Relaxed surfaces of MgMoN2 (P63/mmc)

Miller indices refer to the conventional cell with roughly a = 2.9 Å, c = 10.5 Å. A slab's termination, or an adsorbate's site, needn't be the most stable one. Unless it was free, the lattice is the bulk crystal's, which may come from another functional.

A (11-28) slab (22 Mg, 22 Mo and 44 N atoms), relaxed in r2SCAN:
88
Lattice="5.039 0 0 0 15.6917 0 0 0 24.3769" pbc="T T F"
N 0.855 5.102 7.208
N 4.184 12.947 7.208
N 0.731 1.381 7.319
Mg 0.1 7.278 7.296
N 4.308 9.227 7.319
Mg 4.939 15.124 7.296
Mo 1.483 3.387 7.539
Mo 3.556 11.233 7.539
N 3.256 3.913 8.207
N 1.783 11.759 8.207
N 3.322 0.151 8.287
Mg 2.469 6.009 8.285
N 1.717 7.997 8.287
Mg 2.57 13.855 8.285
Mo 4.146 2.078 8.39
Mo 0.893 9.924 8.39
Mo 1.671 0.999 9.227
Mg 4.941 4.945 9.22
N 4.183 6.888 9.191
Mo 3.368 8.845 9.227
Mg 0.098 12.791 9.22
N 0.856 14.733 9.191
N 0.77 2.992 9.328
N 4.269 10.837 9.328
N 1.663 5.799 10.25
Mo 0.845 7.74 10.225
N 3.376 13.645 10.25
Mo 4.194 15.586 10.225
N 3.34 1.836 10.264
Mg 2.486 3.828 10.281
N 1.699 9.682 10.264
Mg 2.553 11.674 10.281
N 0.843 0.761 11.168
N 4.176 4.729 11.233
Mo 3.346 6.668 11.196
N 4.196 8.607 11.168
N 0.863 12.574 11.233
Mo 1.693 14.514 11.196
Mg 5.017 2.754 11.251
Mg 0.022 10.6 11.251
Mg 2.519 1.668 12.188
N 1.672 3.653 12.222
Mo 0.824 5.591 12.188
N 1.672 7.528 12.155
Mg 2.519 9.514 12.188
N 3.367 11.499 12.222
Mo 4.215 13.437 12.188
N 3.367 15.374 12.155
Mg 0.022 0.582 13.125
N 4.176 6.453 13.144
Mg 5.017 8.428 13.125
N 0.863 14.299 13.144
N 4.196 2.575 13.208
Mo 3.346 4.514 13.181
N 0.843 10.421 13.208
Mo 1.693 12.359 13.181
N 1.699 1.499 14.113
N 1.663 5.382 14.127
Mg 2.486 7.354 14.096
N 3.34 9.345 14.113
N 3.376 13.228 14.127
Mg 2.553 15.2 14.096
Mo 0.845 3.442 14.152
Mo 4.194 11.288 14.152
N 4.269 0.344 15.049
N 0.77 8.19 15.049
Mo 3.368 2.337 15.15
Mo 1.671 10.183 15.15
N 4.183 4.294 15.185
Mg 4.941 6.236 15.156
N 0.856 12.14 15.185
Mg 0.098 14.082 15.156
Mo 0.893 1.258 15.987
Mo 4.146 9.104 15.987
N 1.717 3.185 16.09
Mg 2.469 5.173 16.092
N 3.322 11.031 16.09
Mg 2.57 13.018 16.092
N 3.256 7.269 16.17
N 1.783 15.114 16.17
Mo 1.483 7.795 16.838
Mo 3.556 15.641 16.838
N 4.308 1.955 17.058
Mg 0.1 3.904 17.081
N 0.731 9.801 17.058
Mg 4.939 11.75 17.081
N 0.855 6.08 17.169
N 4.184 13.926 17.169

A (20-21) slab (18 Mg, 18 Mo and 36 N atoms), relaxed in r2SCAN with the first 29 atoms held:
72
Lattice="2.9093 0 0 1.4546 21.2035 0 0 0 27.2967" pbc="T T F"
N 1.455 0.634 11.515
N 1.455 16.512 11.723
N 1.455 3.195 11.821
Mg 2.909 9.853 11.772
N 1.455 19.073 12.03
Mo 1.455 7.14 12.293
Mg 2.909 15.079 12.398
Mo 2.909 1.815 12.502
N 1.455 11.086 12.765
N 2.909 5.76 12.974
Mg 2.909 20.305 13.023
N 1.455 13.647 13.072
N 2.909 8.321 13.28
Mo 1.455 17.593 13.544
Mg 1.455 4.328 13.648
Mo 2.909 12.267 13.753
N 2.909 0.334 14.016
N 2.909 16.212 14.225
N 2.909 2.896 14.323
Mg 1.455 9.554 14.274
N 2.909 18.773 14.531
Mo 2.909 6.841 14.795
Mg 1.455 14.78 14.899
Mo 1.455 1.515 15.003
N 2.909 10.787 15.267
N 1.455 5.461 15.476
Mg 1.455 20.006 15.525
N 2.909 13.348 15.574
N 1.455 8.022 15.782
Mo 1.455 7.718 7.432
N 2.909 6.358 7.971
Mg 2.909 20.947 8.108
N 2.909 8.911 8.278
Mg 1.455 4.883 8.649
Mo 1.455 18.165 8.642
N 2.909 0.895 9.029
N 2.909 16.812 9.196
N 2.909 3.508 9.341
Mg 1.455 10.195 9.286
N 2.909 19.365 9.554
Mo 2.909 7.432 9.818
Mo 1.455 2.121 9.949
Mg 1.455 15.338 9.887
N 2.909 11.356 10.281
N 1.455 6.072 10.482
Mg 1.455 20.607 10.545
N 2.909 13.963 10.59
N 1.455 8.597 10.782
Mg 2.909 4.615 11.147
Mo 2.909 17.869 11.058
Mo 1.455 12.574 11.192
Mo 2.909 17.29 16.096
Mg 2.909 4.044 16.172
Mo 1.455 11.985 16.227
N 1.455 0.046 16.505
N 1.455 15.903 16.696
N 1.455 2.556 16.817
Mg 2.909 9.204 16.939
N 1.455 18.499 17.009
Mo 1.455 6.522 17.398
Mg 2.909 14.552 17.396
Mo 2.909 1.202 17.476
N 1.455 10.575 17.78
N 2.909 5.059 17.983
Mg 2.909 19.648 18.006
N 1.455 13.096 18.079
N 2.909 7.542 18.161
Mo 2.909 11.744 18.617
Mg 1.455 3.763 18.684
N 1.455 20.912 19.016
N 2.909 2.246 19.335
Mo 1.455 0.895 19.862

A (10-15) slab (28 Mg, 28 Mo and 56 N atoms), relaxed in r2SCAN:
112
Lattice="5.8185 0 0 1.4546 16.4166 0 0 0 25.8888" pbc="T T F"
Mg 5.855 4.029 7.276
N 4.371 5.263 7.737
N 1.43 5.37 7.764
N 2.909 12.759 8.087
N 5.818 12.766 8.087
Mo 2.909 14.792 8.129
Mo 5.82 14.795 8.13
N 2.911 8.426 8.163
N 5.81 8.497 8.179
Mg 2.912 10.627 8.202
Mg 5.814 10.649 8.209
N 1.455 16.265 8.286
N 4.365 16.265 8.287
Mo 2.972 6.581 8.395
Mo 5.757 6.667 8.453
Mg 1.472 1.416 8.776
Mg 4.35 1.422 8.771
N 5.827 3.004 9.183
N 2.905 2.983 9.318
Mo 1.455 12.91 9.602
Mo 4.363 12.911 9.603
Mg 1.462 8.698 9.747
N 1.457 10.804 9.689
N 4.36 10.809 9.693
Mo 4.35 4.442 9.797
Mo 1.47 4.464 9.794
Mg 4.352 8.719 9.775
N 1.462 6.597 9.907
N 4.35 6.587 9.936
N 2.909 14.407 10.063
N 5.819 14.407 10.064
Mg 1.455 15.944 10.483
Mg 4.365 15.943 10.487
N 1.455 1.017 10.916
N 4.365 1.019 10.914
Mo 2.908 10.995 11.244
Mo 5.818 10.994 11.243
Mo 5.821 2.488 11.348
N 2.907 4.589 11.349
N 5.823 4.584 11.33
Mo 2.909 2.494 11.373
Mg 2.899 6.764 11.431
Mg 5.825 6.762 11.427
N 2.907 8.898 11.363
N 5.818 8.898 11.364
N 1.454 12.462 11.677
N 4.364 12.462 11.678
Mg 2.909 13.979 12.13
Mg 5.819 13.978 12.13
N 1.455 15.496 12.575
N 4.365 15.498 12.576
N 1.447 2.666 12.893
N 4.374 2.668 12.891
Mg 1.449 4.814 12.948
Mg 4.369 4.819 12.941
Mo 1.452 9.077 12.886
Mo 4.365 9.078 12.886
Mo 1.454 0.555 13.003
Mo 4.367 0.556 13.003
N 1.444 6.965 12.998
N 4.372 6.967 12.995
N 2.908 10.552 13.312
N 5.818 10.553 13.313
Mg 1.454 12.071 13.759
Mg 4.364 12.071 13.759
N 2.909 13.587 14.211
N 5.819 13.588 14.212
N 2.911 0.735 14.526
N 5.819 0.735 14.525
Mg 2.92 2.869 14.457
Mg 5.812 2.871 14.462
N 2.912 5.044 14.54
Mo 2.91 7.139 14.516
Mo 5.816 7.145 14.54
N 5.814 5.049 14.559
Mo 1.455 15.056 14.646
Mo 4.365 15.054 14.645
N 1.453 8.614 14.975
N 4.363 8.616 14.973
Mg 2.908 10.106 15.402
Mg 5.818 10.106 15.406
N 1.454 11.642 15.825
N 4.364 11.643 15.826
N 1.469 3.046 15.953
N 4.357 3.036 15.982
Mg 1.466 0.914 16.113
Mg 4.356 0.935 16.142
Mo 1.469 5.191 16.092
Mo 4.348 5.169 16.095
N 2.913 15.24 16.196
N 5.816 15.245 16.2
Mo 2.91 13.138 16.286
Mo 5.818 13.14 16.286
N 2.913 6.65 16.571
N 5.81 6.629 16.705
Mg 1.469 8.211 17.118
Mg 4.347 8.217 17.113
Mo 5.88 2.966 17.436
Mo 2.846 3.052 17.493
N 2.909 9.785 17.602
N 5.818 9.784 17.603
N 5.827 1.136 17.71
N 2.907 1.207 17.725
Mg 1.459 15.4 17.68
Mg 4.361 15.423 17.687
Mo 1.453 11.255 17.758
Mo 4.364 11.257 17.76
N 1.455 13.284 17.802
N 4.364 13.291 17.802
N 4.389 4.263 18.125
N 1.447 4.37 18.151
Mg 5.782 5.604 18.613

A (10-16) slab (32 Mg, 32 Mo and 64 N atoms), relaxed in r2SCAN:
128
Lattice="5.8185 0 0 0 18.421 0 0 0 26.0981" pbc="T T F"
Mg 1.49 9.83 7.341
Mg 5.815 0.258 7.351
N -0.001 2.264 7.444
N 2.909 2.326 7.492
Mo 0.001 4.225 7.72
Mo 2.908 4.229 7.727
N 0.009 11.023 7.909
N 2.885 11.119 7.943
N 1.444 5.668 8.01
N 4.374 5.664 8.012
Mg 2.927 7.15 8.636
Mg 5.803 7.158 8.63
N 4.362 14.122 8.612
N 1.452 14.191 8.64
Mo 4.423 12.271 8.671
Mo 1.398 12.352 8.736
Mg 1.437 16.304 8.779
Mg 4.382 16.277 8.765
N 1.422 0.041 8.865
N 4.395 0.037 8.866
Mo 1.468 2.17 8.959
Mo 4.349 2.17 8.959
N 1.463 8.667 9.168
N 4.36 8.635 9.298
N 0 3.613 9.595
N 2.909 3.633 9.608
Mo 5.805 10.041 9.895
Mo 2.924 10.063 9.895
Mg 1.452 5.102 10.17
Mg 4.367 5.101 10.173
N 2.916 12.174 10.181
N 5.806 12.162 10.206
Mg 2.917 14.285 10.199
Mg 5.808 14.302 10.227
N 2.913 16.408 10.294
N 5.815 16.418 10.321
Mo 2.91 0.097 10.369
Mo 5.817 0.108 10.417
N 0.001 6.543 10.722
N 2.909 6.542 10.724
N 1.462 1.521 10.986
N 4.356 1.521 10.986
Mo 1.457 7.966 11.279
Mo 4.363 7.969 11.302
N 1.458 10.057 11.434
N 4.361 10.058 11.453
Mg 0 2.981 11.607
Mg 2.909 2.983 11.608
Mg 1.461 12.217 11.703
Mg 4.355 12.22 11.706
N 1.455 14.36 11.812
N 4.362 14.362 11.81
Mo 1.456 16.464 11.865
Mo 4.361 16.466 11.866
N 1.452 4.457 12.207
N 4.366 4.458 12.208
N 0 17.891 12.436
N 2.909 17.894 12.414
Mo 0.001 5.893 12.758
Mo 2.908 5.891 12.758
N 0.007 8.011 12.826
N 2.902 8.008 12.829
Mg 1.454 0.94 13.049
Mg 4.363 0.94 13.049
Mg 0 10.153 13.046
Mg 2.909 10.148 13.052
N 2.916 12.29 13.272
N 5.812 12.293 13.269
Mo 2.91 14.408 13.34
Mo 5.818 14.41 13.34
N 2.909 2.41 13.662
N 5.818 2.407 13.684
N 1.457 15.843 13.89
N 4.361 15.845 13.891
Mo 1.452 3.835 14.232
Mo 4.366 3.838 14.233
N 1.453 5.939 14.288
N 4.364 5.941 14.286
Mg 1.445 8.081 14.392
Mg 4.371 8.084 14.395
Mg 2.909 17.32 14.491
Mg 5.818 17.318 14.49
N 1.452 10.243 14.645
N 4.368 10.245 14.664
Mo 1.453 12.332 14.796
Mo 4.366 12.335 14.819
N 1.446 0.359 15.112
N 4.371 0.359 15.112
N 0 13.76 15.374
N 2.91 13.758 15.376
Mo 0 1.783 15.729
Mo 2.908 1.772 15.681
N 0.004 3.893 15.804
N 2.905 3.884 15.777
Mg 0.008 6.017 15.899
Mg 2.899 5.999 15.871
N 0.007 8.127 15.917
N 2.896 8.139 15.892
Mg 1.458 15.2 15.925
Mg 4.361 15.199 15.928
Mo 0.015 10.238 16.203
Mo 2.896 10.26 16.203
N 0 16.669 16.49
N 2.909 16.689 16.503
N 1.451 11.666 16.8
N 4.372 11.634 16.93
Mo 1.44 18.131 17.14
Mo 4.378 18.131 17.139
N 1.485 1.843 17.232
N 4.331 1.84 17.233
Mg 1.473 4.024 17.333
Mg 4.346 3.997 17.319
Mo 4.307 7.949 17.362
Mo 1.513 8.031 17.428
N 4.361 6.11 17.458
N 1.452 6.179 17.486
Mg 2.894 13.144 17.468
Mg 0.018 13.151 17.463
N 1.465 14.637 18.087
N 4.354 14.633 18.088
N 5.794 9.182 18.155
N 2.918 9.278 18.19
Mo 2.91 16.076 18.379
Mo 5.818 16.072 18.371
N 5.818 17.975 18.606
Mg 2.906 1.622 18.747
N 2.909 18.038 18.654
Mg 4.4 10.472 18.757

A (10-15) slab (14 Mg, 14 Mo and 28 N atoms), relaxed in r2SCAN with the first 22 atoms held:
56
Lattice="2.9093 0 0 1.4546 16.4166 0 0 0 25.3976" pbc="T T F"
N 1.455 1.013 11.012
Mo 2.909 11.015 11.194
Mg 2.909 6.75 11.329
N 2.909 8.899 11.282
N 2.909 4.6 11.376
Mo 2.909 2.485 11.463
N 1.455 12.487 11.645
Mg 2.909 13.991 12.137
N 1.455 15.496 12.628
Mo 1.455 9.082 12.81
Mg 1.455 4.816 12.944
N 1.455 6.966 12.897
N 1.455 2.667 12.992
Mo 1.455 0.551 13.079
N 2.909 10.553 13.261
Mg 1.455 12.058 13.752
N 2.909 13.563 14.243
Mo 2.909 7.148 14.425
N 2.909 5.032 14.513
N 2.909 0.734 14.607
Mg 2.909 2.883 14.56
Mo 1.455 15.035 14.695
Mg 2.909 3.857 7.251
N 1.455 5.2 7.729
N 2.909 8.442 8.124
N 2.909 12.801 8.069
Mo 2.909 14.825 8.141
Mg 2.909 10.674 8.166
Mo 2.909 6.614 8.376
N 1.455 16.288 8.354
Mg 1.455 1.396 8.802
N 2.909 2.982 9.308
N 1.455 10.829 9.641
Mo 1.455 12.936 9.585
Mg 1.455 8.72 9.708
Mo 1.455 4.437 9.838
N 1.455 6.579 9.849
N 2.909 14.424 10.073
Mg 1.455 15.949 10.528
N 1.455 8.614 14.889
Mg 2.909 10.076 15.367
N 1.455 11.616 15.82
N 1.455 3.049 16.012
Mo 1.455 5.215 16.068
Mg 1.455 0.94 16.198
N 2.909 15.223 16.249
Mo 2.909 13.107 16.308
N 2.909 6.674 16.516
Mg 1.455 8.152 17.079
Mo 2.909 3.092 17.55
N 2.909 9.743 17.564
Mo 1.455 11.204 17.748
Mg 1.455 15.387 17.719
N 2.909 1.231 17.769
N 1.455 13.239 17.819
N 1.455 4.207 18.15

A (10-17) slab (32 Mg, 32 Mo and 64 N atoms), relaxed in r2SCAN:
128
Lattice="5.8185 0 0 1.4546 20.5391 0 0 0 24.9103" pbc="T T F"
Mg 5.818 0.177 7.391
N 1.454 13.35 7.511
N 4.364 13.374 7.504
N 5.818 2.169 7.604
N 2.909 2.225 7.655
Mg 1.454 9.564 7.801
Mg 4.365 9.561 7.802
Mo 2.908 4.107 7.986
Mo 5.819 4.107 7.983
Mo 2.905 14.36 8.292
Mo 5.822 14.361 8.292
N 1.444 5.519 8.372
N 4.374 5.519 8.37
N 2.914 16.207 8.403
N 5.813 16.207 8.402
N 2.91 10.768 8.581
N 5.818 10.77 8.583
Mg 2.892 18.293 8.686
Mg 5.836 18.293 8.687
N 2.877 20.418 8.903
N 5.85 20.419 8.904
Mg 2.909 6.97 9.011
Mg 5.819 6.974 9.006
Mo 1.469 1.996 9.112
Mo 4.349 1.997 9.113
Mo 1.454 12.079 9.334
Mo 4.364 12.08 9.334
N 1.455 8.463 9.74
N 4.363 8.462 9.74
N 2.908 3.418 9.838
N 5.82 3.401 9.824
N 1.455 14.147 9.83
N 4.364 14.145 9.827
Mg 1.455 16.221 10.012
Mg 4.364 16.221 10.008
N 1.455 18.308 10.246
N 4.364 18.304 10.222
Mo 4.364 20.397 10.41
Mg 1.453 4.857 10.48
Mg 4.366 4.858 10.476
Mo 2.91 9.845 10.488
Mo 5.818 9.845 10.488
Mo 1.454 20.405 10.457
N 2.91 11.931 10.872
N 5.818 11.931 10.872
N 1.463 1.247 11.096
N 4.355 1.247 11.098
N 2.908 6.266 11.11
N 5.82 6.265 11.111
Mg 2.91 14.067 11.337
Mg 5.818 14.067 11.337
N 2.91 16.179 11.62
N 5.818 16.179 11.62
Mg 2.907 2.676 11.806
Mg 5.821 2.674 11.801
Mo 1.455 7.653 11.754
Mo 4.364 7.652 11.755
Mo 2.91 18.263 11.794
Mo 5.817 18.263 11.793
N 1.455 9.747 12.012
N 4.364 9.747 12.012
N 1.453 19.653 12.437
N 4.365 19.657 12.414
N 1.454 4.114 12.496
N 4.365 4.118 12.473
Mg 1.455 11.886 12.455
Mg 4.364 11.885 12.455
N 1.455 14.024 12.898
N 4.364 14.023 12.898
Mg 1.457 0.556 13.104
Mg 4.362 0.558 13.109
Mo 2.908 5.507 13.116
Mo 5.82 5.508 13.117
Mo 1.455 16.118 13.156
Mo 4.364 16.118 13.156
N 2.909 7.592 13.29
N 5.819 7.592 13.29
Mg 2.909 9.703 13.573
Mg 5.819 9.704 13.573
N 2.901 1.985 13.814
N 5.827 1.985 13.812
N 2.91 17.505 13.801
N 5.818 17.506 13.8
N 2.908 11.839 14.039
N 5.819 11.839 14.038
Mo 2.909 13.926 14.422
Mo 5.819 13.926 14.423
Mg 1.453 18.913 14.434
Mg 4.366 18.914 14.43
Mo 1.455 3.374 14.501
Mo 4.364 3.366 14.453
N 1.455 5.467 14.688
N 4.364 5.463 14.664
Mg 1.455 7.549 14.902
Mg 4.364 7.549 14.898
N 1.455 9.626 15.083
N 4.364 9.624 15.08
N 2.911 20.353 15.072
N 5.817 20.369 15.086
N 1.455 15.309 15.17
N 4.363 15.308 15.17
Mo 1.455 11.691 15.576
Mo 4.364 11.691 15.576
Mo 2.895 1.236 15.799
Mo 5.833 1.235 15.797
Mg 2.909 16.801 15.899
Mg 5.818 16.797 15.904
N 2.941 3.352 16.007
N 5.787 3.352 16.006
Mg 2.927 5.477 16.224
Mg 5.802 5.478 16.223
N 2.908 13.002 16.329
N 5.819 13.001 16.328
N 2.905 7.564 16.507
N 5.824 7.564 16.508
N 1.444 18.251 16.541
N 4.374 18.252 16.538
Mo 2.913 9.411 16.618
Mo 5.815 9.41 16.618
Mo 2.91 19.663 16.924
Mo 5.818 19.664 16.927
Mg 1.454 14.21 17.108
Mg 4.365 14.207 17.109
N 1.455 1.006 17.255
N 4.364 1.062 17.307
N 1.455 10.397 17.406
N 4.364 10.421 17.4
Mg 4.365 3.055 17.519

A (10-16) slab (16 Mg, 16 Mo and 32 N atoms), relaxed in r2SCAN:
64
Lattice="2.9093 0 0 0 18.421 0 0 0 26.2952" pbc="T T F"
N 0 3.008 7.388
N 1.455 5.92 8.027
Mg 0 17.655 7.992
Mo 1.455 4.064 8.092
Mg 1.455 8.069 8.241
N 1.455 10.174 8.285
Mo 1.455 12.188 8.482
N 1.455 0.499 8.681
N 0 13.634 8.771
Mo 0 1.861 9.326
Mg 1.455 15.149 9.316
N 0 3.96 9.64
Mg 0 6.034 9.651
N 0 8.11 9.736
Mo 0 10.207 9.81
N 0 16.715 9.998
N 1.455 11.66 10.383
Mo 1.455 18.144 10.658
N 1.455 1.829 10.878
Mg 0 13.16 10.917
Mg 1.455 3.969 11.155
N 1.455 6.086 11.256
Mo 1.455 8.177 11.3
N 1.455 14.615 11.465
N 0 9.602 11.844
Mo 0 16.045 12.037
N 0 18.151 12.204
Mg 1.455 11.071 12.407
Mg 0 1.882 12.473
N 0 4.026 12.723
Mo 0 6.138 12.786
N 0 12.543 12.966
N 1.455 7.571 13.329
Mo 1.455 13.976 13.509
N 1.455 16.088 13.572
Mg 1.455 18.232 13.822
Mg 0 9.043 13.888
N 1.455 1.963 14.091
Mo 1.455 4.069 14.258
N 1.455 10.511 14.451
N 0 5.499 14.83
Mo 0 11.937 14.996
N 0 14.028 15.039
Mg 0 16.145 15.141
Mg 1.455 6.954 15.378
N 0 18.285 15.418
Mo 0 1.97 15.637
N 0 8.453 15.913
N 1.455 3.398 16.297
Mo 1.455 9.906 16.485
N 1.455 12.004 16.559
Mg 1.455 14.08 16.645
N 1.455 16.154 16.656
Mg 0 4.965 16.979
Mo 1.455 18.253 16.97
N 1.455 6.479 17.524
N 0 1.194 17.614
Mo 0 7.926 17.813
N 0 9.94 18.01
Mg 0 12.045 18.054
Mo 0 16.05 18.203
Mg 1.455 2.459 18.303
N 0 14.194 18.268
N 1.455 17.106 18.907

A (20-25) slab (20 Mg, 20 Mo and 40 N atoms), relaxed in r2SCAN with the first 30 atoms held:
80
Lattice="2.9093 0 0 1.4546 24.5344 0 0 0 25.2683" pbc="T T F"
Mg 2.909 13.55 10.623
N 1.455 15.132 10.591
Mo 2.909 10.429 10.713
N 1.455 11.967 10.655
N 1.455 5.725 10.835
Mg 1.455 19.36 11.164
N 2.909 8.46 11.492
Mo 1.455 3.756 11.614
Mg 1.455 0.636 11.704
N 2.909 2.218 11.672
N 1.455 23.587 11.736
Mo 2.909 22.049 11.794
N 1.455 17.346 11.916
Mg 2.909 6.446 12.245
N 2.909 20.08 12.573
Mo 1.455 15.377 12.695
N 2.909 10.673 12.817
Mg 1.455 12.256 12.785
N 2.909 13.839 12.753
Mo 1.455 9.135 12.875
N 2.909 4.432 12.997
Mg 2.909 18.066 13.326
N 1.455 7.166 13.654
N 1.455 0.925 13.834
Mo 2.909 2.463 13.776
N 2.909 22.294 13.898
Mg 1.455 23.876 13.866
Mo 1.455 20.756 13.956
N 2.909 16.052 14.078
Mg 1.455 5.152 14.407
Mg 1.455 3.232 7.319
N 2.909 4.857 7.317
N 2.909 1.63 7.353
Mo 1.455 6.327 7.369
N 1.455 19.563 7.608
Mo 1.455 0.181 7.671
Mg 2.909 9.165 7.88
N 2.909 22.834 8.226
N 2.909 13.286 8.421
Mg 1.455 14.923 8.372
N 2.909 16.52 8.351
Mo 1.455 18.041 8.484
Mg 2.909 20.75 8.636
N 2.909 7.06 8.68
Mo 1.455 11.835 8.662
N 1.455 9.788 9.298
Mo 2.909 5.048 9.449
N 1.455 3.535 9.496
N 1.455 0.406 9.619
Mg 2.909 1.991 9.56
Mo 1.455 23.356 9.64
N 2.909 18.619 9.84
Mg 1.455 7.759 10.075
N 1.455 21.39 10.37
Mo 2.909 16.636 10.566
N 1.455 18.76 14.668
N 1.455 12.556 14.941
Mo 2.909 14.111 14.858
Mo 2.909 7.886 15.006
N 1.455 9.402 14.983
Mg 2.909 10.932 14.975
N 1.455 3.114 15.165
Mg 1.455 16.812 15.495
N 2.909 5.903 15.73
Mo 1.455 1.094 16.03
Mo 2.909 19.286 16.048
N 1.455 24.051 15.966
N 1.455 20.82 16.146
Mg 2.909 22.523 16.106
N 1.455 14.784 16.241
Mg 2.909 3.784 16.882
Mo 1.455 12.726 16.933
N 2.909 17.595 16.873
N 2.909 1.726 17.134
Mo 1.455 6.484 17.087
N 2.909 8.01 17.224
Mg 1.455 9.601 17.213
N 2.909 11.268 17.163
Mg 2.909 15.524 17.517
N 1.455 4.965 17.955
